Relaxed crystal structures

HfPdGa2 (Cmcm), relaxed in r2SCAN:
{"group": "Cmcm", "cell": {"a": 4.205, "b": 9.894, "c": 6.319}, "sites": [["Hf", "4c", 0, 0.4226, 0.25], ["Pd", "4c", 0, 0.707, 0.25], ["Ga", "8f", 0, 0.1235, 0.0482]]}

Ni2HfSi (Fm-3m), relaxed in r2SCAN:
{"group": "Fm-3m", "cell": {"a": 5.933}, "sites": [["Hf", "4a", 0, 0, 0], ["Si", "4b", 0.5, 0.5, 0.5], ["Ni", "8c", 0.25, 0.25, 0.25]]}
